Relaxed structures: P-3m1 Rb2PtC2(10-10) on P-3m1 ZrS2(0001)

5 cells of Rb2PtC2(10-10) on 12 of ZrS2(0001), with [1-213] along [11-20]; the film is strained by +3.1% and −1.8% in the plane and +0.4% along its normal. The learned potential PET-MAD placed the film on the substrate, for up to three pairs of terminations. DFT then relaxed up to 6 Å on each side of the interface, with the rest of the substrate held and the rest of the film rigid, and the same atoms of each slab alone.

The interface (50 C, 25 Pt, 50 Rb, 96 S and 48 Zr atoms), relaxed in r2SCAN+rVV10:
269
Lattice="7.3558 0 0 -3.6779 19.1108 0 0 0 60.48" pbc="T T F"
S 1.838 1.054 7.806
S 5.516 1.054 7.806
S -0.001 4.239 7.806
S 3.677 4.239 7.806
S 1.838 7.425 7.806
S 5.516 7.425 7.806
S -0.001 10.61 7.806
S 3.677 10.61 7.806
S -1.84 13.795 7.806
S 1.838 13.795 7.806
S -0.001 16.98 7.806
S 3.677 16.98 7.806
Zr 1.835 3.173 9.245
Zr 5.513 3.173 9.245
Zr -0.004 6.358 9.245
Zr 3.674 6.358 9.245
Zr 1.835 9.543 9.245
Zr 5.513 9.543 9.245
Zr -0.004 12.728 9.245
Zr 3.674 12.728 9.245
Zr -1.843 15.913 9.245
Zr 1.835 15.913 9.245
Zr -0.004 19.098 9.245
Zr 3.674 19.098 9.245
S 0 2.119 10.678
S 3.678 2.119 10.678
S 1.839 5.305 10.678
S 5.517 5.305 10.678
S 0 8.49 10.678
S 3.678 8.49 10.678
S -1.839 11.675 10.678
S 1.839 11.675 10.678
S 0 14.86 10.678
S 3.678 14.86 10.678
S -1.839 18.045 10.678
S 1.839 18.045 10.678
S 1.839 1.062 13.6
S 5.517 1.062 13.6
S 0 4.247 13.6
S 3.678 4.247 13.6
S 1.839 7.432 13.6
S 5.517 7.432 13.6
S 0 10.617 13.6
S 3.678 10.617 13.6
S -1.839 13.802 13.6
S 1.839 13.802 13.6
S 0 16.987 13.6
S 3.678 16.987 13.6
Zr 0 0 15.041
Zr 3.678 0 15.041
Zr 1.839 3.185 15.041
Zr 5.517 3.185 15.041
Zr 0 6.37 15.041
Zr 3.678 6.37 15.041
Zr -1.839 9.555 15.041
Zr 1.839 9.555 15.041
Zr 0 12.741 15.041
Zr 3.678 12.741 15.041
Zr -1.839 15.926 15.041
Zr 1.839 15.926 15.041
S 0 2.123 16.482
S 3.678 2.123 16.482
S 1.839 5.309 16.482
S 5.517 5.309 16.482
S 0 8.494 16.482
S 3.678 8.494 16.482
S -1.839 11.679 16.482
S 1.839 11.679 16.482
S 0 14.864 16.482
S 3.678 14.864 16.482
S -1.839 18.049 16.482
S 1.839 18.049 16.482
S 1.839 1.062 19.457
S 5.517 1.062 19.457
S 0 4.247 19.457
S 3.678 4.247 19.457
S 1.839 7.432 19.457
S 5.517 7.432 19.457
S 0 10.617 19.457
S 3.678 10.617 19.457
S -1.839 13.802 19.457
S 1.839 13.802 19.457
S 0 16.987 19.457
S 3.678 16.987 19.457
Zr 0 0 20.898
Zr 3.678 0 20.898
Zr 1.839 3.185 20.898
Zr 5.517 3.185 20.898
Zr 0 6.37 20.898
Zr 3.678 6.37 20.898
Zr -1.839 9.555 20.898
Zr 1.839 9.555 20.898
Zr 0 12.741 20.898
Zr 3.678 12.741 20.898
Zr -1.839 15.926 20.898
Zr 1.839 15.926 20.898
S 0 2.123 22.338
S 3.678 2.123 22.338
S 1.839 5.309 22.338
S 5.517 5.309 22.338
S 0 8.494 22.338
S 3.678 8.494 22.338
S -1.839 11.679 22.338
S 1.839 11.679 22.338
S 0 14.864 22.338
S 3.678 14.864 22.338
S -1.839 18.049 22.338
S 1.839 18.049 22.338
S 0.013 4.248 25.216
S 3.68 4.235 25.217
S 1.836 7.46 25.241
S 5.521 7.457 25.245
S 1.831 1.035 25.264
S 5.527 1.028 25.258
S -0.001 10.632 25.312
S 3.681 10.639 25.327
S 1.844 13.785 25.345
S -0.009 16.955 25.313
S 3.69 16.969 25.325
S -1.847 13.793 25.359
Zr 5.538 3.191 26.64
Zr 3.674 6.36 26.636
Zr 0.003 0.018 26.731
Zr 3.676 0.005 26.686
Zr 1.834 3.195 26.664
Zr 0.006 6.381 26.653
Zr -1.832 9.549 26.73
Zr 1.834 9.558 26.727
Zr 1.844 15.934 26.747
Zr 0.002 12.743 26.765
Zr 3.674 12.739 26.799
Zr -1.843 15.931 26.784
S 3.702 2.165 28.108
S 1.84 5.318 28.134
S 5.506 5.309 28.108
S 3.682 8.444 28.148
S 0.007 2.164 28.162
S 0.004 8.467 28.195
S 0.014 14.888 28.24
S -1.833 18.093 28.235
S 1.818 18.09 28.195
S -1.84 11.655 28.26
S 1.826 11.663 28.263
S 3.672 14.88 28.26
Rb -0.261 5.821 30.928
Rb 3.264 16.977 30.936
Rb 2.836 1.337 31.036
Rb 3.305 9.758 31.01
Rb -0.504 13.168 31.005
Pt 6.188 0.936 32.729
C 0.217 2.396 32.726
C 1.083 3.342 32.741
Pt 2.461 4.804 32.739
C 3.847 6.264 32.713
C 4.722 7.202 32.724
Pt -1.245 8.658 32.744
C 0.156 10.103 32.749
Pt -1.2 16.264 32.745
C 0.209 17.696 32.724
C 1.113 18.606 32.734
C 1.039 11.032 32.784
Pt 2.445 12.478 32.787
C 3.862 13.902 32.753
C -2.599 14.819 32.758
Rb 5.342 3.926 34.161
Rb 1.669 7.801 34.226
Rb 1.652 0.068 34.302
Rb -2.014 11.62 34.283
Rb 1.676 15.437 34.254
Rb 1.476 3.723 35.802
Rb 5.141 7.516 35.798
Rb 1.47 11.358 35.833
Rb -2.203 15.179 35.816
Rb 1.484 19.02 35.804
C 2.036 0.554 37.364
C 2.977 1.417 37.368
Pt 4.345 2.899 37.367
C 5.713 4.376 37.364
C -0.701 5.239 37.368
Pt 0.667 6.722 37.367
C 2.036 8.198 37.364
C 2.977 9.061 37.368
Pt 4.345 10.544 37.367
C -1.642 12.021 37.364
C -0.701 12.883 37.368
Pt 0.667 14.366 37.367
C 2.036 15.843 37.364
C 2.977 16.706 37.368
Pt -3.011 18.188 37.367
Rb -0.146 2.055 38.926
Rb 3.532 5.878 38.926
Rb -0.146 9.7 38.926
Rb 3.532 13.522 38.926
Rb -0.146 17.344 38.926
Rb 3.323 1.821 40.459
Rb -0.355 5.644 40.459
Rb 3.323 9.466 40.459
Rb -0.355 13.288 40.459
Rb 3.323 17.11 40.459
Pt 6.184 0.988 42.02
C 0.197 2.465 42.017
C 1.138 3.328 42.021
Pt 2.506 4.811 42.02
C 3.875 6.287 42.017
C 4.816 7.15 42.021
Pt -1.172 8.633 42.02
C 0.197 10.109 42.017
C 1.138 10.972 42.021
Pt 2.506 12.455 42.02
C 3.875 13.932 42.017
C -2.54 14.794 42.021
Pt -1.172 16.277 42.02
C 0.197 17.754 42.017
C 1.138 18.617 42.021
Rb 1.693 0.144 43.578
Rb 5.371 3.966 43.578
Rb 1.693 7.788 43.578
Rb -1.985 11.611 43.578
Rb 1.693 15.433 43.578
Rb 1.484 3.732 45.112
Rb 5.162 7.555 45.112
Rb 1.484 11.377 45.112
Rb -2.194 15.199 45.112
Rb 1.484 19.021 45.112
C 2.036 0.554 46.67
C 2.977 1.417 46.674
Pt 4.345 2.899 46.673
C 5.713 4.376 46.67
C -0.701 5.239 46.674
Pt 0.667 6.722 46.673
C 2.036 8.198 46.67
C 2.977 9.061 46.674
Pt 4.345 10.544 46.673
C -1.642 12.021 46.67
C -0.701 12.883 46.674
Pt 0.667 14.366 46.673
C 2.036 15.843 46.67
C 2.977 16.706 46.674
Pt -3.011 18.188 46.673
Rb -0.17 2.042 48.221
Rb 3.508 5.864 48.221
Rb -0.17 9.686 48.221
Rb 3.507 13.508 48.221
Rb -0.17 17.33 48.221
Rb 3.355 1.851 49.7
Rb -0.323 5.673 49.7
Rb 3.355 9.495 49.7
Rb -0.323 13.318 49.7
Rb 3.355 17.14 49.7
Pt 6.1 0.86 51.295
C 0.143 2.311 51.261
C 1.025 3.229 51.279
Pt 2.422 4.682 51.295
C 3.821 6.134 51.261
C 4.702 7.051 51.279
Pt -1.255 8.504 51.295
C 0.143 9.956 51.261
C 1.025 10.873 51.279
Pt 2.423 12.326 51.295
C 3.821 13.778 51.261
C -2.653 14.695 51.279
Pt -1.255 16.148 51.295
C 0.143 17.6 51.261
C 1.025 18.517 51.279
Rb 1.836 0.238 52.706
Rb 5.514 4.06 52.706
Rb 1.836 7.882 52.706
Rb -1.842 11.704 52.706
Rb 1.836 15.526 52.706

The strained slab of P-3m1 Rb2PtC2(10-10) alone (50 C, 25 Pt and 50 Rb atoms), relaxed in r2SCAN+rVV10:
125
Lattice="7.3558 0 0 -3.6779 19.1108 0 0 0 34.56" pbc="T T F"
Rb 3.206 1.743 6.588
Rb -0.472 5.565 6.588
Rb 3.206 9.387 6.587
Rb -0.472 13.209 6.587
Rb 3.206 17.032 6.588
Pt 6.268 1.088 7.99
C 0.31 2.54 7.98
C 1.19 3.463 8.005
Pt 2.59 4.911 7.99
C 3.988 6.362 7.98
C 4.867 7.285 8.004
Pt -1.088 8.733 7.99
C 0.31 10.185 7.98
C 1.19 11.107 8.004
Pt 2.59 12.555 7.99
C 3.988 14.007 7.98
C -2.488 14.929 8.004
Pt -1.088 16.377 7.99
C 0.31 17.829 7.98
C 1.19 18.752 8.004
Rb 1.673 0.107 9.591
Rb 5.351 3.929 9.591
Rb 1.673 7.751 9.591
Rb -2.005 11.573 9.591
Rb 1.673 15.395 9.591
Rb 1.507 3.728 11.074
Rb 5.186 7.551 11.074
Rb 1.507 11.373 11.074
Rb -2.17 15.196 11.074
Rb 1.507 19.017 11.074
C 2.044 0.537 12.631
C 2.985 1.399 12.635
Pt 4.353 2.882 12.633
C 5.721 4.359 12.631
C -0.693 5.222 12.635
Pt 0.675 6.704 12.633
C 2.044 8.181 12.631
C 2.985 9.044 12.635
Pt 4.353 10.526 12.633
C -1.634 12.003 12.631
C -0.693 12.866 12.635
Pt 0.675 14.348 12.633
C 2.044 15.825 12.631
C 2.985 16.688 12.635
Pt -3.003 18.171 12.633
Rb -0.138 2.038 14.192
Rb 3.54 5.86 14.192
Rb -0.138 9.682 14.192
Rb 3.54 13.504 14.192
Rb -0.138 17.326 14.192
Rb 3.331 1.804 15.725
Rb -0.347 5.626 15.725
Rb 3.331 9.448 15.725
Rb -0.347 13.27 15.725
Rb 3.331 17.093 15.725
Pt 6.192 0.971 17.286
C 0.205 2.448 17.284
C 1.146 3.311 17.288
Pt 2.514 4.793 17.286
C 3.883 6.27 17.284
C 4.824 7.133 17.288
Pt -1.164 8.615 17.286
C 0.205 10.092 17.284
C 1.146 10.955 17.288
Pt 2.514 12.437 17.286
C 3.883 13.914 17.284
C -2.532 14.777 17.288
Pt -1.164 16.26 17.286
C 0.205 17.736 17.284
C 1.146 18.599 17.288
Rb 1.701 0.127 18.845
Rb 5.379 3.949 18.845
Rb 1.701 7.771 18.845
Rb -1.977 11.593 18.845
Rb 1.701 15.415 18.845
Rb 1.492 3.715 20.378
Rb 5.17 7.537 20.378
Rb 1.492 11.359 20.378
Rb -2.186 15.182 20.378
Rb 1.492 19.004 20.378
C 2.044 0.537 21.936
C 2.985 1.399 21.941
Pt 4.353 2.882 21.939
C 5.721 4.359 21.936
C -0.693 5.222 21.941
Pt 0.675 6.704 21.939
C 2.044 8.181 21.936
C 2.985 9.044 21.941
Pt 4.353 10.526 21.939
C -1.634 12.003 21.936
C -0.693 12.866 21.941
Pt 0.675 14.348 21.939
C 2.044 15.825 21.936
C 2.985 16.688 21.941
Pt -3.003 18.171 21.939
Rb -0.162 2.024 23.487
Rb 3.515 5.846 23.487
Rb -0.162 9.668 23.487
Rb 3.515 13.491 23.487
Rb -0.162 17.313 23.487
Rb 3.363 1.834 24.967
Rb -0.315 5.656 24.967
Rb 3.363 9.478 24.967
Rb -0.315 13.3 24.967
Rb 3.363 17.122 24.967
C 0.151 2.294 26.527
C 1.033 3.211 26.545
C 3.829 6.116 26.527
C 4.71 7.033 26.545
C 0.151 9.938 26.527
C 1.033 10.855 26.545
C 3.829 13.761 26.527
C -2.645 14.678 26.545
C 0.151 17.583 26.527
C 1.033 18.5 26.545
Pt 6.108 0.842 26.561
Pt 2.431 4.665 26.561
Pt -1.247 8.487 26.561
Pt 2.431 12.309 26.561
Pt -1.247 16.131 26.561
Rb 1.844 0.22 27.972
Rb 5.522 4.043 27.972
Rb 1.844 7.865 27.972
Rb -1.834 11.687 27.972
Rb 1.844 15.509 27.972
